Relaxed structures: amorphous La50Pb50 oxide

A learned potential made each cell by melting and quenching, and DFT then relaxed it at 0 K.

A cell of the glass, with its volume free (La22O55Pb22), relaxed in r2SCAN+rVV10:
99
Lattice="12.4817 0 0 0 12.4817 0 0 0 12.4817" pbc="T T T"
Pb 9.69 0.308 0.247
La 10.288 7.215 0.233
Pb 6.972 9.175 0.26
O 5.157 11.092 0.289
O 1.261 4.077 0.437
Pb 0.58 0.128 0.559
La 11.405 3.501 0.585
O 12.395 8.585 0.609
La 6.905 2.494 0.66
La 1.475 6.351 0.743
O 3.72 5.617 1.334
O 2.058 1.58 1.369
O 2.281 11.175 1.388
O 11.594 5.772 1.51
O 2.857 8.412 1.549
La 3.965 0.264 1.606
O 9.092 3.383 1.66
O 6.324 4.499 1.738
O 6.264 7.643 1.803
O 11.178 1.502 1.878
O 7.974 0.758 2.039
Pb 8.314 5.413 1.953
O 8.12 10.001 2.304
La 0.985 9.563 2.4
Pb 4.329 7.206 2.708
O 9.967 7.898 2.743
La 2.339 3.562 2.778
O 4.401 2.299 2.959
Pb 10.154 10.042 3.042
O 1.316 5.664 3.223
La 9.583 1.901 3.518
La 7.128 11.669 3.566
Pb 11.509 6.385 3.665
O 4.674 11.84 3.717
La 7.718 7.988 3.954
La 5.797 4.059 4.108
O 7.738 5.561 4.125
O 0.516 8.156 4.106
O 1.398 2.576 4.654
O 6.173 9.557 4.71
O 6.414 1.848 4.839
O 3.564 4.693 4.761
O 8.685 0.174 4.942
Pb 0.823 0.538 4.918
Pb 4.337 1.194 4.985
O 9.001 9.891 4.96
Pb 4.192 10.201 5.149
La 2.039 6.555 5.151
O 11.278 1.217 5.325
O 9.145 3.152 5.606
Pb 10.228 11.602 6.099
Pb 11.304 3.21 6.403
O 6.204 4.641 6.424
O 7.569 7.479 6.442
Pb 2.587 3.549 6.597
La 8.424 5.188 6.593
O 5.279 11.466 6.637
La 7.609 1.584 6.841
Pb 5.297 6.592 6.773
O 1.289 5.405 6.875
La 7.388 9.885 6.971
O 1.15 0.349 7.238
Pb 0.471 10.805 7.682
O 8.64 12.036 7.666
O 3.89 5.133 7.886
O 5.357 1.705 8.091
Pb 4.102 12.472 8.216
O 7.778 3.364 8.295
O 9.294 9.37 8.283
O 10.7 2.622 8.448
O 9.381 5.682 8.719
La 5.625 3.969 9.037
O 6.115 6.471 8.989
O 6.546 9.361 9.091
O 11.581 11.659 9.082
La 2.178 5.454 9.349
La 12.452 1.449 9.458
Pb 11.39 5.861 9.532
La 8.299 7.613 9.518
Pb 4.75 8.254 9.463
Pb 9.476 11.106 9.562
O 1.483 3.318 9.693
La 9.109 3.325 10.168
O 10.812 7.858 10.504
O 3.954 4.672 10.795
O 1.351 7.042 10.925
Pb 0.255 8.962 10.871
Pb 6.017 12.414 11.016
O 1.486 0.786 11.129
O 6.949 4.026 11.232
O 10.818 1.901 11.357
O 10.497 5.001 11.395
O 7.911 1.136 11.464
La 2.71 2.725 11.631
O 5.044 8.079 11.632
O 8.075 7.29 11.845
O 4.884 1.505 12.166
La 5.589 5.803 12.219
Pb 3.414 9.745 12.217

A cell of the glass, with its volume free (La22O55Pb22), relaxed in r2SCAN+rVV10:
99
Lattice="12.611 0 0 0 12.611 0 0 0 12.611" pbc="T T T"
O 2.938 5.609 0.113
Pb 0.035 10.9 0.132
O 9.791 3.974 0.335
O 9.836 6.783 0.304
La 1.187 7.217 0.315
La 5.713 11.667 0.322
O 11.419 0.414 0.895
O 10.665 9.57 0.942
La 9.421 11.576 0.936
La 8.358 2.312 1.13
O 5.744 6.541 1.178
La 7.949 5.612 1.371
O 2.948 8.371 1.367
O 7.396 0.133 1.631
La 3.486 2 1.683
Pb 6.28 8.662 1.765
La 11.611 4.572 1.867
Pb 2.704 10.467 1.97
O 0.158 6.786 2.437
O 4.126 3.965 2.456
La 10.397 7.855 2.534
O 8.089 7.694 2.617
O 4.874 10.959 2.562
O 10.204 2.491 2.685
La 3.869 6.387 2.665
La 12.313 1.256 3.036
O 7.593 3.792 2.961
O 9.905 5.52 3.044
O 2.041 1.131 3.282
O 9.243 11.286 3.267
O 4.949 1.364 3.524
O 0.06 3.478 3.588
O 5.442 7.95 3.674
La 7.002 12.2 3.949
La 5.583 3.48 4.217
Pb 9.399 3.703 4.304
Pb 11.082 10.727 4.29
Pb 0.676 7.665 4.543
O 2.84 7.907 4.597
Pb 1.868 3.923 4.754
O 4.409 5.383 4.75
O 10.039 8.332 4.808
La 4.453 9.851 4.771
O 11.472 0.332 4.873
O 6.748 10.064 4.898
La 7.62 8.045 5.023
La 3.322 0.744 5.252
O 7.999 1.058 5.48
O 1.025 5.835 5.84
O 2.653 11.209 5.999
O 5.321 12.167 6.109
O 4.843 2.475 6.288
La 3.962 6.713 6.428
O 10.353 10.717 6.434
O 1.884 2.368 6.511
La 10.066 0.369 6.58
O 6.289 6.673 6.657
Pb 10.636 8.592 6.927
O 4.173 9.096 7.191
La 6.588 1.239 7.297
O 8.559 8.191 7.36
Pb 1.98 9.711 7.353
Pb 0.22 2.459 7.999
Pb 0.741 5.813 7.991
O 2.841 5.366 8.075
O 8.914 1.862 8.243
La 3.725 3.144 8.25
La 4.832 11.216 8.233
O 11.815 0.556 8.264
Pb 8.532 3.93 8.367
Pb 7.245 6.991 8.51
O 6.493 3.364 8.716
O 7.202 11.907 8.922
O 4.578 0.926 9.025
O 2.658 10.934 9.264
O 1.826 2.144 9.408
Pb 12.31 11.274 9.369
Pb 9.094 0.219 10
Pb 7.338 9.955 10.131
O 5.227 10.451 10.619
O 4.062 3.577 10.728
La 2.879 0.517 10.762
La 6.07 2.415 10.934
Pb 3.253 9.468 10.975
O 0.644 12.406 11.017
Pb 1.862 4.091 11.234
O 10.879 11.098 11.251
Pb 10.46 5.312 11.373
Pb 10.523 8.779 11.43
O 8.123 1.333 11.582
O 0.162 8.807 11.552
Pb 12.138 1.601 11.742
Pb 4.977 5.634 11.771
O 7.806 10.833 12.022
O 4.711 1.028 12.339
O 12.424 5.338 12.353
O 6.733 3.978 12.514
O 3.183 11.123 12.47
O 1.606 2.184 12.558

A cell of the glass, with its volume free (La22O55Pb22), relaxed in r2SCAN+rVV10:
99
Lattice="12.5127 0 0 0 12.5127 0 0 0 12.5127" pbc="T T T"
O 9.26 4.828 0.15
O 0.427 0.934 0.433
O 9.904 2.058 0.369
O 12.308 4.712 0.568
Pb 10.659 12.446 0.849
La 8.878 7.129 0.915
O 9.538 9.61 0.94
Pb 1.501 11.606 1.103
La 7.645 1.961 1.515
O 12.433 10.128 1.631
Pb 4.245 1.351 1.731
Pb 10.552 3.814 1.663
O 2.421 4.295 1.679
La 0.819 6.441 1.821
La 7.372 10.448 1.837
O 11.195 7.412 1.886
Pb 4.421 5.264 2.008
O 8.7 0.037 2.069
O 5.546 3.022 2.119
O 5.9 0.193 2.295
O 3.046 7.173 2.584
O 7.658 8.107 2.6
Pb 10.768 9.377 2.85
O 5.301 9.804 3.024
Pb 3.077 9.322 3.136
O 8.18 2.65 3.527
Pb 1.948 3.547 3.779
O 0.667 5.339 3.999
O 3.99 4.456 4.147
Pb 9.079 6.077 4.218
O 7.805 11.004 4.214
La 6.078 7.924 4.303
La 8.965 0.549 4.487
O 11.191 0.569 4.546
O 6.98 5.462 4.532
La 6.21 3.297 4.643
La 5.583 11.52 4.748
O 3.657 8.877 5.184
Pb 3.193 6.355 5.399
O 6.632 1.056 5.549
O 8.213 7.672 5.488
Pb 0.379 9.699 5.807
O 6.245 9.673 6.053
La 12.305 5.603 6.178
La 8.584 9.858 6.167
O 9.783 5.41 6.312
La 12.329 0.988 6.393
O 10.872 9.343 6.521
Pb 3.734 1.188 6.603
O 5.181 6.89 6.609
O 4.204 11.587 6.821
O 11.995 3.429 6.885
O 0.75 7.731 6.935
O 8.948 12.229 6.916
O 1.994 4.966 6.987
La 7.342 6.08 7.028
O 6.671 3.746 7.09
O 0.196 11.326 7.276
Pb 9.809 3.418 7.376
La 4.396 9.276 7.376
O 1.835 1.5 7.479
La 7.172 1.095 7.89
Pb 4.8 4.142 8.248
Pb 10.982 8.077 8.374
O 4.832 1.833 8.509
Pb 2.015 6.829 8.523
O 11.286 1.132 8.556
O 9.001 9.405 8.551
La 10.488 11.411 8.59
La 1.189 3.383 8.697
O 0.225 5.702 9.004
O 2.52 9.304 9.231
O 7.123 6.352 9.301
Pb 1.348 11.182 9.363
O 9.901 4.34 9.465
O 6.788 11.83 9.454
O 5.61 8.833 9.587
O 11.882 9.765 9.642
O 8.154 2.059 9.913
O 5.652 3.957 10.401
La 7.907 8.673 10.385
La 10.502 2.026 10.496
O 2.724 3.03 10.559
Pb 5.277 6.694 10.637
Pb 5.159 10.755 10.616
Pb 4.62 2.041 10.745
O 12.399 3.352 10.668
La 7.913 4.575 10.678
O 9.917 12.081 10.875
La 11.513 5.645 10.952
Pb 7.776 0.077 11.263
O 9.99 7.583 11.257
Pb 2.493 8.639 11.46
O 1.29 10.456 11.729
O 7.065 6.841 11.921
O 0.621 7.423 11.897
O 6.896 10.272 11.919
La 11.573 9.278 12.003
La 1.311 2.958 12.441

A cell of the glass, with its volume free (La22O55Pb22), relaxed in r2SCAN+rVV10:
99
Lattice="12.4229 0 0 0 12.4229 0 0 0 12.4229" pbc="T T T"
O 6.168 3.609 0.046
La 11.16 11.905 0.003
Pb 4.86 0.152 0.212
O 9.69 9.972 0.169
O 2.354 4.426 0.748
La 11.299 8.007 0.735
O 12.381 10.116 0.91
Pb 9.61 4.781 0.995
O 0.982 6.933 1.195
O 7.093 9.079 1.245
O 2.942 11.957 1.16
O 11.388 2.985 1.328
La 4.413 3.735 1.488
O 9.468 0.091 1.681
Pb 1.69 1.336 1.761
O 4.891 6.169 1.906
La 0.467 4.857 2.115
O 12.239 0.156 2.418
O 10.905 6.149 2.388
La 2.893 7.408 2.435
O 2.284 9.613 2.357
O 4.823 1.505 2.487
La 8.633 10.466 2.454
Pb 6.47 7.533 2.757
Pb 10.575 1.571 2.85
O 10.472 9.156 2.894
La 3.849 11.092 3.184
La 0.208 10.322 3.278
O 4.965 8.989 3.592
O 2.047 5.543 3.778
Pb 6.319 1.258 4.048
O 0.436 8.015 4.056
Pb 10.76 7.351 4.152
O 2.076 11.585 4.613
O 8.17 10.152 4.761
O 5.216 11.946 4.928
Pb 3.303 3.659 4.987
Pb 0.44 0.829 5.608
Pb 1.438 6.673 5.61
O 5.242 2.311 5.677
Pb 6.218 5.948 5.711
La 6.038 9.87 5.815
O 11.85 10.502 5.867
Pb 9.416 1.195 6.148
O 12.228 5.259 6.076
O 2.002 2.29 6.21
O 8.126 6.938 6.304
Pb 1.585 10.15 6.327
La 9.705 9.485 6.46
O 5.3 7.697 6.663
La 3.812 0.585 6.797
O 8.869 3.295 6.794
O 3.044 4.845 6.821
La 9.975 5.433 6.883
O 1.471 12.12 7.385
O 11.254 1.473 7.51
La 6.499 2.946 7.571
O 7.577 9.655 7.615
O 4.771 11.011 7.626
O 8.033 0.903 7.865
La 0.936 4.007 7.856
O 5.92 5.272 7.936
O 10.701 7.518 8.062
La 3.807 6.49 8.248
O 9.873 10.9 8.233
La 7.196 7.505 8.417
O 4.503 2.012 8.451
O 11.177 4.306 8.747
La 11.798 11.909 8.724
Pb 0.24 8.325 8.815
O 1.422 6.418 8.871
O 8.679 5.69 8.954
Pb 7.88 11.435 9.041
La 9.674 2.514 9.16
Pb 3.73 9.913 9.156
O 5.195 8.222 9.573
O 7.06 2.87 9.871
O 1.757 3.736 10.068
La 10.603 6.077 10.233
La 4.043 3.269 10.305
O 10.523 0.698 10.37
Pb 2.086 0.519 10.451
O 4.011 5.642 10.52
O 0.596 11.2 10.638
Pb 7.252 4.989 10.664
O 12.257 7.784 10.91
O 3.685 11.355 10.947
O 9.174 3.816 11.269
La 1.694 6.025 11.415
Pb 12.1 2.943 11.459
Pb 5.089 7.262 11.733
Pb 8.113 8.8 11.721
Pb 7.651 2.089 11.945
O 3.754 1.916 12.103
O 9.304 6.889 12.119
O 0.793 1.051 12.247
O 11.761 5.198 12.189
O 3.099 7.953 12.244
La 1.998 10.024 12.338

A cell of the glass, with its volume free (La22O55Pb22), relaxed in r2SCAN+rVV10:
99
Lattice="12.4425 0 0 0 12.4425 0 0 0 12.4425" pbc="T T T"
O 8.848 7.107 0.038
Pb 6.689 0.429 0.229
O 3.17 0.905 0.209
O 4.514 9.159 0.207
Pb 1.264 4.99 0.423
La 10.588 8.773 0.414
O 8.401 9.999 0.532
Pb 4.493 5.801 0.734
La 6.743 8.413 0.708
O 1.75 10.772 0.768
Pb 10.47 0.84 1.063
La 2.344 8.407 1.086
La 4.085 11.21 1.332
O 0.25 0.858 1.639
La 4.313 2.491 1.632
Pb 8.861 5.812 1.777
O 0.144 8.522 1.774
O 2.549 6.111 1.945
O 10.689 11.159 1.941
O 7.762 0.84 2.215
O 5.317 4.468 2.193
O 6.235 10.139 2.351
O 9.994 7.466 2.749
La 8.473 10.963 2.683
O 7.147 6.908 2.796
O 4.565 0.462 2.888
La 0.411 10.977 2.875
O 10.383 2.031 2.973
O 2.477 2.876 3.002
O 3.188 9.768 2.97
O 0.249 4.878 3.233
La 0.168 2.461 3.43
Pb 8.395 2.805 3.518
La 12.056 7.183 3.671
Pb 2.325 5.001 3.97
La 5.697 5.396 4.246
Pb 5.056 9.503 4.213
Pb 6.222 0.436 4.316
O 1.134 0.173 4.523
O 12.217 9.433 4.504
O 5.516 2.529 4.62
O 4.577 7.331 4.742
O 8.771 9.851 4.668
La 8.514 7.47 4.834
La 3.195 1.449 4.892
O 7.628 5.358 5.549
O 10.558 6.526 5.558
O 4.276 11.869 5.625
O 1.223 2.788 5.683
O 8.498 2.437 5.77
Pb 2.382 10.499 5.828
Pb 10.643 10.09 5.928
O 10.665 12.321 5.933
O 1.399 6.228 6.24
O 4.374 4.972 6.478
La 0.171 0.913 6.756
La 9.59 4.489 6.84
La 6.055 3.315 6.904
La 3.608 7.2 6.868
Pb 7.37 10.308 7.018
O 3.901 2.062 7.062
Pb 12.014 7.146 7.199
O 7.965 8.251 7.158
La 9.178 0.924 7.397
La 2.341 3.957 7.409
O 1.857 11.93 7.452
O 10.918 2.608 7.557
O 3.35 9.558 7.79
La 4.803 12.389 7.882
O 6.758 1.309 8.162
O 8.002 3.968 8.422
O 9.092 11.033 8.367
O 10.986 5.627 8.514
O 5.393 7.197 8.553
O 11.402 0.378 8.936
O 2.629 5.882 8.903
Pb 7.562 7.1 8.992
Pb 11.281 10.613 9.047
O 6.204 10.684 9.009
O 1.408 2.601 9.177
O 4.966 3.498 9.334
Pb 2.145 10.799 9.314
Pb 11.696 2.462 9.684
O 3.594 12.424 9.826
Pb 4.491 5.62 10.026
Pb 1.179 7.417 10.041
Pb 4.889 9.143 9.975
La 7.146 2.639 10.103
La 3.394 2.175 10.594
La 8.189 10.75 10.565
Pb 10.243 5.669 10.65
O 6.969 8.593 10.695
O 8.124 0.684 11.048
O 10.425 10.16 10.961
O 11.745 7.05 11.307
O 2.228 6.759 11.78
O 5.736 2.292 11.984
Pb 1.144 0.146 12.181
O 3.268 4.032 12.344

A cell of the glass, with its volume free (La22O55Pb22), relaxed in r2SCAN+rVV10:
99
Lattice="12.9817 0 0 0 12.9817 0 0 0 12.9817" pbc="T T T"
O 9.618 3.777 0.186
Pb 7.391 7.281 0.171
O 3.094 9.133 0.2
La 7.13 3.493 0.354
O 10.306 0.226 0.507
O 3.394 0.232 0.6
O 0.188 0.676 1.136
Pb 7.047 10.44 1.184
O 12.346 3.639 1.322
Pb 3.79 7.292 1.301
Pb 1.207 2.603 1.505
La 11.98 11.67 1.491
Pb 10.734 5.194 1.578
O 5.856 8.478 1.595
La 3.49 11.056 1.576
O 11.47 9.327 1.925
La 8.521 0.553 2.013
O 5.292 3.833 1.985
La 4.608 1.588 2.233
O 1.273 10.777 2.374
O 6.256 12.942 2.381
O 8.033 3.143 2.643
Pb 0.504 8.7 2.646
O 9.83 11.674 3.038
Pb 9.571 9.417 3.215
O 4.331 10.178 3.639
Pb 6.324 4.178 3.839
O 3.656 12.86 3.815
Pb 5.667 8.344 3.908
Pb 9.709 3.094 4.144
O 7.114 9.915 4.298
O 8.778 1.072 4.397
O 5.656 2.14 4.504
La 5.902 11.929 4.471
O 0.448 9.458 4.734
La 2.361 10.789 4.894
O 10.302 9.845 5.302
Pb 9.952 12.313 5.299
Pb 3.46 1.269 5.583
O 8.371 3.659 5.752
O 7.815 12.037 6.239
La 7.237 1.656 6.266
O 7.078 7.577 6.302
Pb 12.119 9.128 6.448
O 2.032 12.545 6.389
O 5.141 0.143 6.529
La 8.224 9.54 6.539
O 3.391 9.887 6.756
Pb 0.03 0.067 7.112
La 7.437 5.402 7.124
La 4.976 8.239 7.534
O 12.799 10.914 7.628
O 6.23 3.231 7.819
O 5.614 6.093 8.184
O 6.6 9.838 8.339
Pb 10.219 2.92 8.37
O 9.582 9.108 8.354
La 2.535 11.212 8.526
La 6.242 12.177 8.509
Pb 4.156 2.712 8.65
O 8.556 1.369 8.689
O 8.877 4.631 8.833
Pb 10.875 7.507 9.059
O 0.998 12.973 9.14
O 4.127 8.044 9.591
O 5.464 1.22 9.681
Pb 7.183 2.795 9.83
O 4.407 11.556 9.843
Pb 0.18 2.037 9.905
La 12.298 11.149 10.182
La 8.164 9.549 10.317
O 4.277 4.035 10.377
O 12.054 8.773 10.391
O 10.839 3.165 10.537
La 5.373 6.157 10.467
O 1.803 10.162 10.452
O 7.337 11.908 10.571
O 11.727 0.505 10.809
O 9.396 7.521 10.775
O 10.059 10.924 10.932
La 9.263 0.054 11.153
La 9.606 5.18 11.164
La 4.398 9.618 11.203
O 6.373 8.207 11.435
O 7.309 5.154 11.687
Pb 1.05 8.681 11.816
La 5.524 0.23 11.882
O 1.012 2.233 12.046
Pb 1.519 0.029 12.32
Pb 3.506 3.892 12.421
La 10.782 8.709 12.497
O 12.633 10.49 12.544
O 4.324 6.1 12.595
O 7.653 1.092 12.745
La 11.394 2.178 12.702
O 5.13 2.357 12.765
O 10.998 6.404 12.805
O 8.542 9.282 12.914
O 5.327 11.054 12.916
